Relaxed structures: P6/mmm LaGa2(10-12) on C2/c SrAl4O7(001)

3 cells of LaGa2(10-12) on 2 of SrAl4O7(001), with [10-1-1] along [010]; the film is strained by +4.1% and +1.2% in the plane and −1.9% along its normal. The learned potential PET-MAD placed the film on the substrate, for up to three pairs of terminations. DFT then relaxed up to 6 Å on each side of the interface, with the rest of the substrate held and the rest of the film rigid, and the same atoms of each slab alone.

The interface (56 Al, 42 Ga, 21 La, 98 O and 14 Sr atoms), relaxed in r2SCAN+rVV10:
231
Lattice="-5.1318 7.4076 0 -10.6926 -7.4076 0 0 0 44.8" pbc="T T F"
O -10.312 3.321 7.067
O -2.399 3.321 7.067
O -10.161 -6.094 7.226
O -7.38 1.314 7.226
O -14.143 -1.372 7.583
O -6.231 -1.372 7.583
O -9.19 -0.675 7.661
O -1.278 -0.675 7.661
Sr -10.671 1.319 7.836
Sr -2.759 1.319 7.836
Al -15.4 -0.3 7.869
Al -7.488 -0.3 7.869
Al -9.097 -5.103 8.023
Al -6.316 2.304 8.023
Al -13.264 -2.75 8.083
Al -5.352 -2.75 8.083
O -9.17 -3.479 8.431
O -6.39 3.929 8.431
Al -9.922 -1.957 8.484
Al -7.141 5.45 8.484
O -11.653 -2.025 8.717
O -3.741 -2.025 8.717
O -13.058 1.572 9.068
O -5.146 1.572 9.068
O -5.875 -3.346 9.721
O -3.095 4.062 9.721
O -15.261 -0.106 9.764
O -7.349 -0.106 9.764
O -9.68 1.507 10.168
O -1.768 1.507 10.168
O -9.772 -1.424 10.32
O -6.992 5.983 10.32
Al -13.706 0.538 10.355
Al -5.794 0.539 10.355
Al -11.573 -1.785 10.484
Al -3.66 -1.785 10.484
Sr -8.083 -3.609 10.673
Al -8.849 0.094 10.668
Al -0.937 0.094 10.668
Sr -5.303 3.799 10.673
Al -10.187 3.017 10.835
Al -2.275 3.017 10.835
O -12.531 -0.51 11.073
O -4.619 -0.509 11.073
O -11.681 -3.277 11.442
O -8.9 4.131 11.442
O -8.967 -5.774 11.688
O -6.186 1.633 11.688
O -11.263 2.734 12.193
O -3.351 2.734 12.193
O -8.483 0.217 12.455
O -0.571 0.217 12.455
O -7.747 -2.526 12.84
O -4.966 4.882 12.84
Al -10.048 -6.008 13.034
Al -7.268 1.4 13.034
Al -11.4 -3.07 13.194
Al -8.62 4.337 13.194
O -10.554 -1.552 13.272
O -2.642 -1.552 13.272
Al -8.835 -1.294 13.35
Sr -12.014 0.555 13.272
Sr -4.102 0.555 13.272
Al -6.055 6.114 13.35
Al -6.561 -3.591 13.51
Al -3.78 3.816 13.51
O -10.629 -4.523 13.704
O -7.848 2.885 13.704
O -12.939 -2.869 14.088
O -5.026 -2.869 14.088
O -14.318 0.618 14.351
O -6.405 0.618 14.351
O -7.16 -4.534 14.851
O -4.38 2.873 14.851
O -8.539 -1.047 15.114
O -5.759 6.361 15.114
O -10.849 0.606 15.499
O -2.937 0.606 15.499
Al -14.917 -0.325 15.693
Al -7.005 -0.325 15.693
Sr -9.464 -4.471 15.931
Al -12.642 -2.623 15.853
Al -4.73 -2.623 15.853
O -10.924 -2.364 15.931
Sr -6.684 2.936 15.931
O -8.143 5.043 15.931
Al -10.078 -0.846 16.008
Al -2.165 -0.846 16.008
Al -11.43 2.091 16.169
Al -3.517 2.091 16.169
O -13.731 -1.391 16.362
O -5.819 -1.391 16.362
O -10.214 3.274 16.747
O -2.302 3.274 16.747
O -10.215 -6.651 17.01
O -7.434 0.757 17.01
O -12.523 1.861 17.51
O -4.611 1.861 17.51
O -9.743 -0.655 17.773
O -1.831 -0.655 17.773
O -9.007 -3.399 18.158
O -6.226 4.009 18.158
Al -8.528 0.527 18.352
Al -0.615 0.527 18.352
Al -12.66 -3.943 18.512
Al -9.88 3.464 18.512
O -11.814 -2.425 18.59
O -3.902 -2.425 18.59
Sr -13.274 -0.318 18.59
Sr -5.361 -0.318 18.59
Al -10.095 -2.166 18.667
Al -7.315 5.241 18.667
Al -7.82 -4.464 18.828
Al -5.04 2.943 18.828
O -11.889 -5.395 19.021
O -9.108 2.012 19.021
O -6.286 -3.742 19.406
O -3.506 3.665 19.406
O -15.555 -0.274 19.627
O -7.706 -0.246 19.7
O -8.426 -5.401 20.151
O -5.63 1.997 20.17
O -9.837 -1.921 20.449
O -7.019 5.468 20.427
O -4.165 -0.288 20.845
O -12.2 -0.233 20.838
Al -8.27 -1.198 21.049
Al -5.493 6.191 20.954
Al -5.942 -3.466 21.136
Sr -10.665 -5.432 21.23
Al -3.284 3.848 21.183
O -9.366 4.172 21.246
Al -11.344 -1.613 21.326
Al -3.394 -1.73 21.411
Sr -7.979 2.061 21.396
O -12.243 -3.17 21.539
Al -4.821 1.171 21.513
Al -12.66 1.32 21.493
O -7.029 -2.233 21.637
O -4.279 5.157 21.617
O -11.322 2.384 21.963
O -3.597 2.377 22.094
O -0.725 -0.098 22.23
O -8.838 -0.225 22.411
O -6.012 0.906 22.752
O -13.758 1.207 22.847
O -2.96 -1.636 23.149
O -11.212 -1.487 23.157
O -10.436 -4.269 23.361
Al -11.72 -3.191 23.381
Sr -14.391 -0.989 23.614
Al -1.721 -0.409 23.668
Al -9.923 -0.371 23.768
Al -11.272 2.699 23.768
Al -3.29 2.439 23.914
O -7.562 2.919 23.955
O -7.645 -3.903 24.054
Sr -6.852 -1.555 24.058
O -10.119 3.949 24.092
Al -9.026 -4.952 24.156
O -13.232 -3.361 24.168
O -2.338 1.076 24.232
O -10.737 1.102 24.324
Al -6.291 1.674 24.336
Al -8.452 4.425 24.325
O -5.764 6.037 24.628
O -4.814 2.588 24.718
O -9.267 -0.885 25.3
La -8.923 1.755 26.061
La -5.427 4.406 26.091
La -12.066 -0.344 26.203
Ga -9.139 -5.361 26.634
Ga -5.766 -2.589 27.014
Ga -8.363 4.923 27.009
Ga -2.22 -0.082 27.065
Ga -11.897 2.549 27.427
La -8.776 -2.109 27.482
Ga -15.438 0.02 27.475
La -5.212 0.38 27.622
La -12.096 -4.62 27.75
Ga -14.069 -1.924 28.25
Ga -7.07 3.103 28.518
Ga -10.609 0.707 28.626
Ga -11.661 -1.59 28.99
Ga -8.136 0.872 29.036
Ga -4.582 3.389 29.114
La -13.653 1.274 29.742
La -9.995 3.69 29.774
La -6.485 6.061 29.767
Ga -6.831 -0.994 30.107
Ga -3.261 1.456 30.098
Ga -10.417 -3.391 30.225
Ga -11.603 -5.508 30.911
Ga -8.045 -3.034 30.926
Ga -4.519 -0.511 31.002
La -13.551 -2.702 31.586
La -9.987 -0.233 31.586
La -6.423 2.237 31.586
Ga -15.49 0.098 32.21
Ga -11.926 2.567 32.21
Ga -8.361 5.036 32.21
Ga -13.077 0.418 32.835
Ga -9.513 2.888 32.835
Ga -5.948 5.357 32.835
La -9.892 -4.166 33.423
La -6.327 -1.697 33.423
La -2.763 0.772 33.423
Ga -11.783 -1.446 34.061
Ga -8.219 1.023 34.061
Ga -4.654 3.492 34.061
Ga -12.999 -3.498 34.937
Ga -9.435 -1.029 34.937
Ga -5.871 1.441 34.937
La -14.917 -0.719 35.233
La -11.353 1.75 35.233
La -7.789 4.219 35.233
Ga -11.611 -5.508 35.821
Ga -8.047 -3.039 35.821
Ga -4.483 -0.57 35.821
Ga -9.147 -5.26 36.357
Ga -5.583 -2.791 36.357
Ga -2.018 -0.322 36.357
La -11.081 -2.459 37.201
La -7.516 0.01 37.201
La -3.952 2.48 37.201
Ga -12.863 0.115 37.356
Ga -9.299 2.584 37.356
Ga -5.735 5.054 37.356
Ga -13.955 -2.117 37.874
Ga -10.391 0.352 37.874
Ga -6.827 2.821 37.874

The strained slab of P6/mmm LaGa2(10-12) alone (42 Ga and 21 La atoms), relaxed in r2SCAN+rVV10:
63
Lattice="-5.1318 7.4076 0 -10.6926 -7.4076 0 0 0 25.6" pbc="T T F"
La -12.344 -0.556 6.86
La -8.779 1.914 6.861
La -5.215 4.383 6.861
Ga -9.134 -5.188 7.52
Ga -5.57 -2.718 7.52
Ga -2.006 -0.25 7.519
Ga -15.287 -0.114 7.678
Ga -11.722 2.354 7.675
Ga -8.158 4.824 7.677
La -12.087 -4.733 8.476
La -8.522 -2.264 8.475
La -4.958 0.206 8.476
Ga -14.043 -1.908 9.145
Ga -6.917 3.031 9.148
Ga -10.482 0.565 9.152
Ga -11.558 -1.687 9.646
Ga -7.995 0.78 9.645
Ga -4.432 3.251 9.648
La -13.52 1.144 10.419
La -9.956 3.613 10.419
La -6.392 6.082 10.419
Ga -10.323 -3.47 10.956
Ga -6.76 -1 10.956
Ga -3.195 1.468 10.954
Ga -11.488 -5.594 11.595
Ga -7.924 -3.125 11.594
Ga -4.361 -0.656 11.595
La -13.449 -2.77 12.274
La -9.885 -0.301 12.274
La -6.321 2.168 12.274
Ga -15.388 0.03 12.897
Ga -11.823 2.499 12.897
Ga -8.259 4.968 12.897
Ga -12.975 0.35 13.523
Ga -9.41 2.819 13.523
Ga -5.846 5.289 13.523
La -9.789 -4.235 14.111
La -6.225 -1.766 14.111
La -2.661 0.704 14.111
Ga -11.681 -1.515 14.748
Ga -8.116 0.954 14.748
Ga -4.552 3.424 14.748
Ga -12.897 -3.566 15.625
Ga -9.333 -1.097 15.625
Ga -5.769 1.372 15.625
La -14.815 -0.787 15.921
La -11.251 1.682 15.921
La -7.686 4.151 15.921
Ga -11.509 -5.577 16.509
Ga -7.945 -3.107 16.509
Ga -4.38 -0.638 16.509
Ga -9.045 -5.328 17.045
Ga -5.48 -2.859 17.045
Ga -1.916 -0.39 17.045
La -10.979 -2.527 17.889
La -7.414 -0.058 17.889
La -3.85 2.411 17.889
Ga -12.761 0.047 18.044
Ga -9.197 2.516 18.044
Ga -5.633 4.985 18.044
Ga -13.853 -2.186 18.562
Ga -10.289 0.284 18.562
Ga -6.725 2.753 18.562

The interface (56 Al, 42 Ga, 21 La, 98 O and 14 Sr atoms), relaxed in r2SCAN+rVV10:
231
Lattice="-5.1318 7.4076 0 -10.6926 -7.4076 0 0 0 44.8" pbc="T T F"
O -10.312 3.321 7.116
O -2.399 3.321 7.116
O -10.161 -6.094 7.274
O -7.38 1.314 7.274
O -14.143 -1.372 7.631
O -6.231 -1.372 7.631
O -9.19 -0.675 7.709
O -1.278 -0.675 7.709
Al -15.4 -0.3 7.917
Al -7.488 -0.3 7.917
Sr -10.671 1.319 7.885
Sr -2.759 1.319 7.885
Al -9.097 -5.103 8.071
Al -13.264 -2.75 8.132
Al -5.352 -2.75 8.132
Al -6.316 2.304 8.071
O -9.17 -3.479 8.48
Al -9.922 -1.957 8.532
O -6.39 3.929 8.48
Al -7.141 5.45 8.532
O -11.653 -2.025 8.765
O -3.741 -2.025 8.765
O -13.058 1.572 9.117
O -5.146 1.572 9.117
O -5.875 -3.346 9.77
O -15.261 -0.106 9.812
O -7.349 -0.106 9.812
O -3.095 4.062 9.77
O -9.68 1.507 10.217
O -1.768 1.507 10.217
O -9.772 -1.424 10.368
Al -13.706 0.538 10.403
Al -5.794 0.539 10.403
O -6.992 5.983 10.368
Al -11.573 -1.785 10.532
Al -3.66 -1.785 10.532
Sr -8.083 -3.609 10.722
Al -8.849 0.094 10.716
Al -0.937 0.094 10.716
Sr -5.303 3.799 10.722
Al -10.187 3.017 10.884
Al -2.275 3.017 10.884
O -12.531 -0.51 11.122
O -4.619 -0.509 11.122
O -11.681 -3.277 11.49
O -8.9 4.131 11.49
O -8.967 -5.774 11.737
O -6.186 1.633 11.737
O -11.263 2.734 12.241
O -3.351 2.734 12.241
O -8.483 0.217 12.504
O -0.571 0.217 12.504
O -7.747 -2.526 12.889
O -4.966 4.882 12.889
Al -10.048 -6.008 13.082
Al -7.268 1.4 13.082
Al -11.4 -3.07 13.243
Al -8.62 4.337 13.243
O -10.554 -1.552 13.32
O -2.642 -1.552 13.32
Sr -12.014 0.555 13.32
Sr -4.102 0.555 13.32
Al -8.835 -1.294 13.398
Al -6.055 6.114 13.398
Al -6.561 -3.591 13.559
Al -3.78 3.816 13.559
O -10.629 -4.523 13.752
O -7.848 2.885 13.752
O -12.939 -2.869 14.137
O -5.026 -2.869 14.137
O -14.318 0.618 14.4
O -6.405 0.618 14.4
O -7.16 -4.534 14.9
O -4.38 2.873 14.9
O -8.539 -1.047 15.163
O -5.759 6.361 15.163
O -10.849 0.606 15.548
O -2.937 0.606 15.548
Al -14.917 -0.325 15.741
Al -7.005 -0.325 15.741
Al -12.642 -2.623 15.902
Al -4.73 -2.623 15.902
Sr -9.464 -4.471 15.979
O -10.924 -2.364 15.979
Sr -6.684 2.936 15.979
O -8.143 5.043 15.979
Al -10.078 -0.846 16.057
Al -2.165 -0.846 16.057
Al -11.43 2.091 16.217
Al -3.517 2.091 16.217
O -13.731 -1.391 16.411
O -5.819 -1.391 16.411
O -10.214 3.274 16.796
O -2.302 3.274 16.796
O -10.215 -6.651 17.059
O -7.434 0.757 17.059
O -12.523 1.861 17.559
O -4.611 1.861 17.559
O -9.743 -0.655 17.822
O -1.831 -0.655 17.822
O -9.007 -3.399 18.207
O -6.226 4.009 18.207
Al -8.528 0.527 18.4
Al -0.615 0.527 18.4
Al -12.66 -3.943 18.561
O -11.814 -2.425 18.638
O -3.902 -2.425 18.638
Sr -13.274 -0.318 18.638
Sr -5.361 -0.318 18.638
Al -9.88 3.464 18.561
Al -10.095 -2.166 18.716
Al -7.315 5.241 18.716
Al -7.82 -4.464 18.876
Al -5.04 2.943 18.876
O -11.889 -5.395 19.07
O -9.108 2.012 19.07
O -6.286 -3.742 19.455
O -3.506 3.665 19.455
O -15.555 -0.292 19.663
O -7.631 -0.275 19.678
O -8.416 -5.411 20.206
O -5.608 2.058 20.29
O -9.78 -1.932 20.496
O -7.057 5.478 20.479
O -12.097 -0.281 20.927
Al -8.25 -1.164 21.047
O -4.325 -0.262 20.978
Al -5.522 6.261 21.025
Al -6.024 -3.508 21.212
Al -3.215 3.938 21.195
Sr -10.741 -5.247 21.286
O -12.213 -3.143 21.336
Sr -7.922 2.151 21.346
O -9.447 4.185 21.348
Al -3.46 -1.703 21.372
Al -11.271 -1.694 21.481
Al -12.729 1.201 21.531
Al -4.74 1.3 21.632
O -7.04 -2.214 21.745
O -4.33 5.175 21.68
O -0.997 0.055 22.143
O -11.479 2.372 22.119
O -3.456 2.438 22.146
O -8.751 0.031 22.229
O -13.903 0.928 22.798
O -3.137 -1.52 23.135
O -5.751 1.164 23.091
O -10.903 -1.479 23.269
O -10.059 -4.137 23.398
Al -1.81 -0.36 23.618
Al -9.57 -0.331 23.73
Sr -14.187 -1.367 23.765
Sr -6.137 -1.163 23.801
O -7.566 3.078 23.759
Al -11.103 2.445 23.865
Al -3.158 2.653 23.953
O -12.784 -3.406 24.119
Al -9.098 -5.371 24.157
O -5.082 -3.489 24.154
Al -8.516 4.462 24.186
Al -11.1 -3.029 24.266
O -2.585 1.031 24.423
Al -6.099 2.371 24.373
O -10.137 1.132 24.549
O -5.804 6.092 24.516
O -8.365 -1.197 24.627
O -4.658 3.32 24.598
O -7.451 -5.133 24.77
Ga -10.447 -6.546 26.224
Ga -8.411 -2.131 26.189
Ga -2.416 0.639 26.407
Ga -3.43 -1.863 26.503
La -9.186 2.449 26.516
La -5.609 5.113 26.503
Ga -9.941 -4.08 26.619
La -12.632 0.883 26.746
Ga -11.315 -2.1 27.1
Ga -5.818 -2.428 27.192
Ga -6.221 2.016 27.274
Ga -3.77 2.458 27.711
Ga -7.283 -0.21 27.842
Ga -13.473 -2.646 28.181
Ga -9.827 -0.31 28.235
La -11.601 -5.32 28.821
La -8.071 -3.01 28.921
La -4.331 -0.341 28.863
Ga -7.627 4.211 28.901
Ga -14.802 -0.634 29.015
Ga -11.087 1.65 29.385
Ga -9.999 3.863 29.871
Ga -13.487 1.236 30.125
Ga -6.351 6.196 30.08
La -8.103 1.112 30.543
La -4.548 3.546 30.547
La -11.676 -1.435 30.564
Ga -9.684 -4.258 31.26
Ga -6.12 -1.788 31.26
Ga -2.555 0.681 31.26
Ga -12.1 -4.58 31.886
Ga -8.536 -2.111 31.886
Ga -4.972 0.358 31.886
La -15.291 0.028 32.51
La -11.727 2.497 32.51
La -8.163 4.967 32.51
Ga -13.368 -2.758 33.127
Ga -9.804 -0.289 33.127
Ga -6.239 2.18 33.127
Ga -12.195 -0.646 33.8
Ga -8.631 1.823 33.8
Ga -5.067 4.293 33.8
La -10.281 -3.392 34.251
La -6.716 -0.923 34.251
La -3.152 1.546 34.251
Ga -13.457 1.178 35.039
Ga -9.893 3.647 35.039
Ga -6.329 6.117 35.039
Ga -10.789 -6.478 35.597
Ga -7.225 -4.009 35.597
Ga -3.661 -1.54 35.597
La -13.985 -1.861 36.233
La -10.421 0.608 36.233
La -6.856 3.078 36.233
Ga -12.093 -4.594 36.977
Ga -8.529 -2.125 36.977
Ga -4.965 0.344 36.977
Ga -11.074 -2.26 37.139
Ga -7.51 0.209 37.139
Ga -3.946 2.679 37.139
La -9.156 -5.032 37.755
La -5.591 -2.563 37.755
La -2.027 -0.094 37.755

The strained slab of P6/mmm LaGa2(10-12) alone (42 Ga and 21 La atoms), relaxed in r2SCAN+rVV10:
63
Lattice="-5.1318 7.4076 0 -10.6926 -7.4076 0 0 0 25.6" pbc="T T F"
Ga -10.667 -6.61 6.952
Ga -7.101 -4.143 6.958
Ga -3.538 -1.672 6.954
Ga -9.582 -4.37 7.456
Ga -6.017 -1.902 7.46
Ga -2.454 0.569 7.454
La -12.897 0.413 7.596
La -9.33 2.884 7.597
La -5.767 5.354 7.596
Ga -10.99 -2.341 8.415
Ga -7.425 0.127 8.417
Ga -3.861 2.597 8.415
Ga -13.44 -2.612 9.002
Ga -9.875 -0.143 9.004
Ga -6.31 2.327 9.003
La -11.621 -5.233 9.631
La -8.058 -2.763 9.632
La -4.491 -0.293 9.632
Ga -14.818 -0.62 9.933
Ga -11.255 1.851 9.93
Ga -7.689 4.319 9.933
Ga -13.568 1.383 10.885
Ga -10.005 3.853 10.883
Ga -6.439 6.321 10.885
La -11.722 -1.282 11.398
La -8.157 1.188 11.398
La -4.593 3.657 11.399
Ga -9.737 -4.145 12.069
Ga -6.173 -1.675 12.069
Ga -2.608 0.794 12.069
Ga -12.153 -4.467 12.695
Ga -8.589 -1.998 12.695
Ga -5.025 0.471 12.695
La -15.345 0.141 13.319
La -11.78 2.611 13.319
La -8.216 5.08 13.319
Ga -13.421 -2.645 13.936
Ga -9.857 -0.176 13.936
Ga -6.292 2.294 13.936
Ga -12.248 -0.533 14.609
Ga -8.684 1.937 14.609
Ga -5.12 4.406 14.609
La -10.334 -3.279 15.06
La -6.769 -0.81 15.06
La -3.205 1.659 15.06
Ga -13.51 1.291 15.848
Ga -9.946 3.761 15.848
Ga -6.382 6.23 15.848
Ga -10.842 -6.365 16.407
Ga -7.278 -3.896 16.407
Ga -3.714 -1.427 16.407
La -14.038 -1.748 17.042
La -10.474 0.722 17.042
La -6.909 3.191 17.042
Ga -12.146 -4.481 17.787
Ga -8.582 -2.012 17.787
Ga -5.018 0.457 17.787
Ga -11.127 -2.147 17.948
Ga -7.563 0.322 17.948
Ga -3.998 2.792 17.948
La -9.209 -4.919 18.564
La -5.644 -2.45 18.564
La -2.08 0.019 18.564
